Relaxed structures from a DFT study of Co on Si's site at the Frank partial of interstitial type in Si (Fd-3m)

They can include metastable forms and reference structures, such as a clean host or a free molecule. Learned potentials proposed many of the starting structures, and made any amorphous part.

The defect in the perfect supercell (CoSi575, charge -1), relaxed in r2SCAN:
576
Lattice="20.0042 -18.8602 0 20.0042 18.8602 0 0 0 15.3993" pbc="T T T"
Si 20.008 -16.503 0.005
Si 22.229 -15.714 0.004
Si 15.557 -13.371 0.005
Si 22.23 -13.357 0.001
Si 17.779 -12.58 0.004
Si 24.452 -12.568 -0.002
Si 11.114 -10.223 0.006
Si 17.78 -10.221 0.002
Si 13.336 -9.434 0.004
Si 20.002 -9.432 0
Si 13.335 -7.075 0.004
Si 20 -7.074 0
Si 8.893 -6.287 0.006
Si 15.557 -6.287 0.002
Si 8.893 -3.928 0.006
Si 15.558 -3.928 0.002
Si 22.226 -3.93 -0.002
Si 35.585 -3.934 0.014
Si 4.451 -3.141 0.009
Si 11.115 -3.14 0.004
Si 17.78 -3.14 0.001
Si 4.451 -0.782 0.006
Si 11.115 -0.781 0.003
Si 17.78 -0.782 0.003
Si 24.45 -0.789 0
Si 37.793 -0.787 0.01
Si 0.005 0.002 0.008
Si 6.673 0.008 0.004
Si 13.337 0.009 0.002
Si 20.004 0.002 0.002
Si 33.34 -0.026 0.003
Si 33.34 2.335 0.005
Si 6.676 2.368 0.002
Si 13.336 2.368 0.002
Si 20.004 2.36 0.005
Si 26.673 2.35 0.003
Si 22.228 3.143 0.005
Si 28.899 3.129 0.003
Si 35.56 3.13 0.006
Si 8.897 3.162 0
Si 15.559 3.155 0.006
Si 15.558 5.513 0.008
Si 22.228 5.501 0.008
Si 28.897 5.489 0.006
Si 17.783 6.293 0.011
Si 24.451 6.285 0.007
Si 31.119 6.278 0.006
Si 24.452 8.643 0.01
Si 17.784 8.65 0.013
Si 20.008 9.432 0.014
Si 26.675 9.426 0.008
Si 20.014 11.79 0.018
Si 26.676 11.785 0.009
Si 22.235 12.574 0.013
Si 22.233 14.932 0.011
Si 17.794 15.72 0.016
Si 15.677 12.577 0.078
Si 18.893 -15.719 1.931
Si 18.894 -13.362 1.929
Si 25.568 -13.352 1.923
Si 14.447 -12.582 1.929
Si 21.116 -12.573 1.926
Si 14.447 -10.222 1.929
Si 21.117 -10.215 1.924
Si 27.796 -10.203 1.913
Si 10.003 -9.434 1.931
Si 16.668 -9.433 1.927
Si 23.34 -9.429 1.92
Si 30.02 -9.411 1.906
Si 10.003 -7.075 1.931
Si 16.667 -7.074 1.927
Si 23.346 -7.071 1.915
Si 30.042 -7.055 1.866
Si 12.224 -6.287 1.929
Si 18.889 -6.286 1.924
Si 25.574 -6.289 1.903
Si 32.28 -6.292 1.887
Si 5.561 -3.929 1.934
Si 12.225 -3.928 1.928
Si 18.891 -3.927 1.926
Si 25.565 -3.932 1.918
Si 32.236 -3.942 1.924
Si 27.79 -3.152 1.912
Si 34.459 -3.153 1.934
Si 7.783 -3.14 1.931
Si 14.447 -3.139 1.927
Si 21.114 -3.143 1.923
Si 1.117 -0.784 1.934
Si 7.784 -0.781 1.929
Si 14.447 -0.78 1.927
Si 21.115 -0.785 1.927
Si 27.788 -0.797 1.921
Si 34.455 -0.798 1.933
Si 3.339 0.003 1.932
Si 10.005 0.009 1.927
Si 16.669 0.007 1.928
Si 23.339 -0.001 1.925
Si 30.02 -0.037 1.911
Si 36.676 -0.006 1.934
Si 30.013 2.328 1.921
Si 3.339 2.361 1.929
Si 10.006 2.369 1.924
Si 16.669 2.365 1.931
Si 23.338 2.356 1.929
Si 36.676 2.351 1.932
Si 18.893 3.148 1.931
Si 25.563 3.139 1.928
Si 32.231 3.128 1.929
Si 5.561 3.15 1.927
Si 12.226 3.164 1.923
Si 12.226 5.526 1.916
Si 18.893 5.505 1.935
Si 25.562 5.497 1.932
Si 32.23 5.488 1.93
Si 7.786 6.3 1.92
Si 14.45 6.311 1.93
Si 21.117 6.288 1.935
Si 27.786 6.279 1.931
Si 21.118 8.646 1.938
Si 27.786 8.638 1.933
Si 14.447 8.672 1.924
Si 16.681 9.432 1.946
Si 23.342 9.43 1.936
Si 23.345 11.788 1.94
Si 25.567 12.572 1.935
Si 18.904 14.932 1.942
Si 21.124 15.719 1.938
Si 16.74 11.785 1.992
Si 18.942 12.575 1.967
Si 24.453 -12.57 3.848
Si 24.455 -10.212 3.844
Si 20.003 -9.431 3.849
Si 26.68 -9.425 3.839
Si 20.004 -7.072 3.846
Si 26.688 -7.068 3.828
Si 15.554 -6.286 3.85
Si 22.229 -6.287 3.84
Si 28.919 -6.288 3.805
Si 22.227 -3.93 3.847
Si 28.902 -3.932 3.838
Si 31.128 -3.155 3.849
Si 24.451 -3.147 3.843
Si 24.452 -0.789 3.848
Si 26.677 -0.006 3.846
Si 13.335 2.37 3.849
Si 28.901 3.125 3.848
Si 8.895 5.511 3.846
Si 11.117 6.301 3.846
Si 11.118 8.659 3.839
Si 20.007 -16.504 3.856
Si 22.229 -15.716 3.854
Si 15.559 -13.365 3.855
Si 22.23 -13.358 3.851
Si 17.781 -12.576 3.853
Si 11.114 -10.224 3.855
Si 17.781 -10.218 3.852
Si 13.336 -9.434 3.854
Si 13.334 -7.075 3.853
Si 8.893 -6.288 3.857
Si 8.893 -3.929 3.856
Si 15.557 -3.927 3.851
Si 35.566 -3.932 3.865
Si 4.451 -3.142 3.86
Si 11.115 -3.14 3.853
Si 17.779 -3.139 3.851
Si 4.45 -0.784 3.857
Si 11.115 -0.78 3.852
Si 17.779 -0.78 3.854
Si 31.122 -0.799 3.852
Si 37.788 -0.789 3.86
Si 0.002 -0.001 3.858
Si 6.672 0.005 3.854
Si 13.336 0.01 3.851
Si 20.003 0.003 3.852
Si 33.344 -0.01 3.857
Si 33.342 2.347 3.857
Si 6.672 2.363 3.852
Si 20.003 2.361 3.856
Si 26.675 2.351 3.851
Si 22.227 3.144 3.855
Si 35.563 3.137 3.857
Si 8.894 3.152 3.85
Si 15.558 3.156 3.855
Si 15.557 5.515 3.857
Si 22.227 5.502 3.86
Si 28.899 5.486 3.853
Si 17.784 6.289 3.864
Si 24.451 6.285 3.858
Si 31.12 6.277 3.855
Si 17.785 8.645 3.869
Si 24.451 8.643 3.861
Si 13.343 9.44 3.859
Si 20.01 9.431 3.867
Si 26.676 9.425 3.859
Si 13.34 11.795 3.856
Si 20.034 11.788 3.888
Si 26.675 11.784 3.861
Si 15.569 12.572 3.879
Si 22.249 12.574 3.875
Si 22.234 14.932 3.864
Si 17.785 15.714 3.865
Si 30.01 -7.066 5.748
Si 18.893 -15.72 5.781
Si 18.893 -13.362 5.778
Si 25.564 -13.356 5.774
Si 14.447 -12.579 5.78
Si 21.116 -12.574 5.776
Si 14.447 -10.221 5.779
Si 21.116 -10.216 5.773
Si 27.787 -10.21 5.767
Si 10.005 -9.436 5.781
Si 16.668 -9.432 5.776
Si 23.339 -9.429 5.769
Si 10.005 -7.076 5.781
Si 16.665 -7.074 5.773
Si 23.34 -7.072 5.763
Si 12.226 -6.287 5.779
Si 18.885 -6.286 5.767
Si 25.566 -6.288 5.755
Si 32.236 -6.29 5.797
Si 5.562 -3.93 5.785
Si 12.226 -3.928 5.778
Si 18.89 -3.928 5.774
Si 25.563 -3.931 5.768
Si 32.229 -3.935 5.783
Si 34.453 -3.151 5.791
Si 7.783 -3.142 5.781
Si 14.447 -3.138 5.777
Si 21.113 -3.142 5.771
Si 27.787 -3.149 5.765
Si 1.113 -0.787 5.784
Si 7.783 -0.783 5.779
Si 14.447 -0.779 5.777
Si 21.115 -0.785 5.775
Si 27.786 -0.791 5.771
Si 34.452 -0.794 5.786
Si 3.336 0 5.782
Si 10.004 0.006 5.778
Si 16.668 0.01 5.779
Si 23.339 -0.001 5.773
Si 30.01 -0.01 5.777
Si 36.675 -0.006 5.785
Si 30.008 2.346 5.779
Si 3.336 2.358 5.779
Si 10.004 2.364 5.776
Si 16.666 2.371 5.783
Si 23.34 2.356 5.778
Si 36.675 2.351 5.782
Si 5.559 3.147 5.777
Si 18.892 3.147 5.783
Si 25.564 3.14 5.777
Si 32.231 3.134 5.782
Si 12.226 3.154 5.777
Si 12.224 5.512 5.775
Si 18.892 5.504 5.79
Si 25.563 5.497 5.781
Si 32.23 5.492 5.781
Si 7.782 6.293 5.772
Si 14.447 6.299 5.786
Si 21.116 6.288 5.787
Si 27.789 6.275 5.781
Si 21.116 8.645 5.792
Si 27.788 8.635 5.782
Si 14.445 8.656 5.792
Si 10.006 9.437 5.766
Si 16.67 9.434 5.793
Si 23.341 9.429 5.788
Si 16.665 11.791 5.812
Si 23.349 11.787 5.799
Si 18.893 12.572 5.8
Si 25.57 12.572 5.791
Si 18.894 14.93 5.792
Si 21.117 15.715 5.788
Si 20.004 -16.506 7.706
Si 22.226 -15.718 7.704
Si 15.558 -13.367 7.705
Si 22.227 -13.36 7.701
Si 17.78 -12.578 7.703
Si 24.449 -12.572 7.699
Si 11.115 -10.224 7.707
Si 17.779 -10.22 7.701
Si 24.449 -10.215 7.695
Si 13.337 -9.434 7.705
Si 20.001 -9.432 7.697
Si 26.671 -9.428 7.692
Si 13.336 -7.075 7.704
Si 19.991 -7.073 7.69
Si 26.668 -7.071 7.684
Si 8.898 -6.288 7.708
Si 15.558 -6.286 7.701
Si 22.209 -6.287 7.68
Si 28.893 -6.288 7.672
Si 8.895 -3.929 7.706
Si 15.558 -3.927 7.701
Si 22.223 -3.929 7.694
Si 28.893 -3.931 7.692
Si 35.557 -3.934 7.724
Si 31.12 -3.155 7.709
Si 4.447 -3.144 7.709
Si 11.116 -3.14 7.704
Si 17.78 -3.14 7.7
Si 24.446 -3.144 7.691
Si 4.447 -0.786 7.707
Si 11.116 -0.781 7.703
Si 17.78 -0.782 7.702
Si 24.449 -0.787 7.697
Si 31.117 -0.799 7.705
Si 37.784 -0.792 7.712
Si 6.67 0.002 7.704
Si 13.337 0.008 7.703
Si 20.004 0.001 7.702
Si 26.673 -0.002 7.696
Si 33.341 -0.013 7.712
Si 33.34 2.345 7.708
Si 6.67 2.36 7.702
Si 13.336 2.367 7.703
Si 20.004 2.359 7.706
Si 26.674 2.354 7.701
Si 8.892 3.149 7.701
Si 22.229 3.142 7.704
Si 28.901 3.127 7.709
Si 35.562 3.135 7.708
Si 15.556 3.161 7.711
Si 8.892 5.507 7.699
Si 15.55 5.523 7.72
Si 22.229 5.5 7.709
Si 28.899 5.487 7.708
Si 11.114 6.297 7.7
Si 17.778 6.295 7.714
Si 24.453 6.283 7.707
Si 31.12 6.277 7.708
Si 24.454 8.641 7.71
Si 11.111 8.654 7.7
Si 17.774 8.653 7.723
Si 13.333 9.443 7.721
Si 20 9.433 7.717
Si 26.677 9.424 7.708
Si 19.992 11.79 7.73
Si 26.682 11.784 7.711
Si 15.547 12.569 7.74
Si 22.221 12.572 7.719
Si 22.228 14.93 7.713
Si 17.777 15.71 7.717
Si 20.003 18.856 7.709
Si 13.318 11.797 7.756
Si 18.89 -15.723 9.631
Si 18.89 -13.365 9.628
Si 25.561 -13.358 9.624
Si 14.447 -12.582 9.631
Si 21.112 -12.577 9.626
Si 14.447 -10.223 9.629
Si 21.111 -10.219 9.623
Si 27.782 -10.211 9.619
Si 10.005 -9.435 9.631
Si 16.669 -9.433 9.627
Si 23.332 -9.431 9.619
Si 30.003 -9.42 9.623
Si 10.007 -7.076 9.632
Si 16.668 -7.074 9.626
Si 23.307 -7.074 9.602
Si 29.99 -7.063 9.604
Si 12.227 -6.287 9.63
Si 18.89 -6.287 9.622
Si 25.517 -6.286 9.588
Si 5.561 -3.93 9.633
Si 12.226 -3.928 9.629
Si 18.891 -3.928 9.624
Si 25.553 -3.93 9.615
Si 32.213 -3.946 9.642
Si 7.783 -3.142 9.63
Si 14.448 -3.139 9.627
Si 21.114 -3.144 9.622
Si 27.777 -3.142 9.614
Si 1.111 -0.789 9.634
Si 7.783 -0.783 9.629
Si 14.448 -0.781 9.627
Si 21.115 -0.786 9.626
Si 27.782 -0.789 9.62
Si 34.448 -0.805 9.639
Si 3.333 -0.002 9.631
Si 10.004 0.007 9.628
Si 16.67 0.006 9.628
Si 23.339 -0.002 9.625
Si 30.015 -0.033 9.643
Si 36.669 -0.011 9.637
Si 30.011 2.331 9.636
Si 36.672 2.347 9.633
Si 3.334 2.356 9.629
Si 10.004 2.365 9.627
Si 16.669 2.365 9.631
Si 23.339 2.355 9.629
Si 5.556 3.145 9.627
Si 18.893 3.147 9.631
Si 25.563 3.139 9.629
Si 32.23 3.126 9.636
Si 12.226 3.156 9.628
Si 12.223 5.514 9.629
Si 18.892 5.505 9.636
Si 25.563 5.496 9.632
Si 32.23 5.487 9.633
Si 7.778 6.292 9.624
Si 14.438 6.323 9.649
Si 21.117 6.288 9.633
Si 27.788 6.278 9.632
Si 21.117 8.645 9.638
Si 27.788 8.637 9.633
Si 16.659 9.442 9.649
Si 23.341 9.429 9.635
Si 23.344 11.787 9.636
Si 25.566 12.572 9.633
Si 18.89 14.928 9.643
Si 21.113 15.713 9.637
Si 32.221 -6.299 9.719
Si 34.441 -3.163 9.652
Si 14.425 8.691 9.67
Si 16.629 11.797 9.687
Si 18.867 12.571 9.657
Si 24.445 -12.575 11.549
Si 24.444 -10.22 11.545
Si 20.001 -9.433 11.549
Si 26.661 -9.43 11.541
Si 19.999 -7.074 11.548
Si 26.596 -7.077 11.507
Si 22.221 -6.288 11.543
Si 28.785 -6.284 11.469
Si 22.224 -3.93 11.547
Si 28.884 -3.934 11.531
Si 24.447 -3.146 11.545
Si 24.45 -0.789 11.549
Si 26.674 -0.007 11.549
Si 8.892 5.511 11.55
Si 20.003 -16.509 11.556
Si 22.225 -15.72 11.554
Si 15.556 -13.373 11.556
Si 22.224 -13.363 11.551
Si 17.778 -12.581 11.554
Si 11.115 -10.223 11.556
Si 17.779 -10.221 11.552
Si 13.337 -9.434 11.554
Si 13.337 -7.075 11.554
Si 8.894 -6.287 11.556
Si 15.558 -6.287 11.552
Si 8.894 -3.929 11.555
Si 15.558 -3.928 11.552
Si 35.559 -3.946 11.581
Si 31.135 -3.228 11.608
Si 4.449 -3.143 11.557
Si 11.115 -3.14 11.553
Si 17.78 -3.141 11.55
Si 31.122 -0.851 11.57
Si 4.449 -0.785 11.556
Si 11.115 -0.781 11.553
Si 17.781 -0.782 11.552
Si 37.783 -0.797 11.562
Si 6.671 0.004 11.554
Si 13.337 0.008 11.553
Si 20.004 0.001 11.551
Si 33.335 -0.033 11.568
Si 33.338 2.33 11.561
Si 6.671 2.362 11.552
Si 13.336 2.367 11.553
Si 20.004 2.359 11.555
Si 26.673 2.35 11.553
Si 22.228 3.143 11.554
Si 28.899 3.128 11.556
Si 35.558 3.127 11.559
Si 8.892 3.153 11.552
Si 15.558 3.155 11.555
Si 15.556 5.514 11.56
Si 22.228 5.501 11.558
Si 28.898 5.488 11.557
Si 11.112 6.304 11.55
Si 17.782 6.294 11.56
Si 24.452 6.284 11.557
Si 31.119 6.278 11.557
Si 24.452 8.642 11.559
Si 11.111 8.661 11.553
Si 17.78 8.651 11.567
Si 20.005 9.432 11.562
Si 26.676 9.426 11.557
Si 13.307 9.51 11.605
Si 20.011 11.79 11.565
Si 26.677 11.785 11.558
Si 15.476 12.562 11.62
Si 22.233 12.573 11.56
Si 22.231 14.931 11.56
Si 17.774 15.708 11.566
Si 20.001 18.854 11.559
Si 13.181 11.898 11.805
Si 30.018 -6.968 13.293
Si 30.011 -9.354 13.448
Si 18.885 -15.729 13.48
Si 18.889 -13.369 13.478
Si 25.567 -13.35 13.473
Si 14.447 -12.582 13.48
Si 21.111 -12.578 13.476
Si 14.447 -10.223 13.479
Si 21.113 -10.219 13.474
Si 27.797 -10.191 13.465
Si 10.004 -9.434 13.481
Si 16.669 -9.433 13.477
Si 23.335 -9.431 13.471
Si 10.004 -7.075 13.481
Si 16.668 -7.074 13.476
Si 23.331 -7.073 13.471
Si 12.226 -6.287 13.479
Si 18.889 -6.287 13.474
Si 25.551 -6.289 13.465
Si 32.233 -4.245 13.476
Si 5.561 -3.929 13.482
Si 12.226 -3.928 13.478
Si 18.891 -3.928 13.475
Si 25.56 -3.932 13.469
Si 27.786 -3.154 13.466
Si 34.398 -3.227 13.499
Si 7.783 -3.141 13.48
Si 14.447 -3.14 13.477
Si 21.114 -3.144 13.473
Si 1.116 -0.786 13.482
Si 7.783 -0.782 13.479
Si 14.448 -0.781 13.477
Si 21.115 -0.786 13.476
Si 27.785 -0.798 13.473
Si 34.436 -0.85 13.487
Si 3.338 0.002 13.48
Si 10.005 0.008 13.478
Si 16.67 0.007 13.477
Si 23.339 -0.002 13.475
Si 30.014 -0.027 13.477
Si 36.658 -0.031 13.485
Si 30.01 2.335 13.48
Si 36.667 2.333 13.482
Si 3.338 2.36 13.478
Si 10.005 2.367 13.476
Si 16.669 2.365 13.48
Si 23.339 2.356 13.479
Si 18.893 3.147 13.48
Si 25.563 3.139 13.478
Si 32.229 3.129 13.482
Si 5.561 3.151 13.477
Si 12.226 3.159 13.477
Si 12.227 5.519 13.474
Si 18.893 5.505 13.484
Si 25.562 5.497 13.481
Si 32.23 5.488 13.481
Si 7.784 6.308 13.471
Si 14.449 6.307 13.483
Si 21.117 6.288 13.483
Si 27.787 6.279 13.481
Si 21.118 8.646 13.486
Si 27.786 8.638 13.482
Si 14.443 8.665 13.489
Si 16.671 9.441 13.491
Si 23.341 9.43 13.484
Si 16.684 11.798 13.499
Si 23.344 11.788 13.486
Si 18.905 12.573 13.489
Si 25.566 12.573 13.483
Si 18.899 14.931 13.488
Si 21.12 15.717 13.485
Co 32.121 -6.446 13.677
Si 28.935 -6.292 15.319
Si 13.479 11.898 15.334
Si 24.453 -10.211 15.394
Si 26.676 -9.422 15.388
Si 26.697 -7.068 15.375
Si 22.221 -6.288 15.396
Si 28.903 -3.942 15.389
Si 31.148 -3.228 15.359
Si 24.45 -3.147 15.395
Si 31.132 -0.849 15.383
Si 26.675 -0.007 15.397
Si 8.903 5.524 15.393
Si 11.122 6.336 15.389
Si 11.133 8.705 15.369
Si 13.357 9.511 15.396
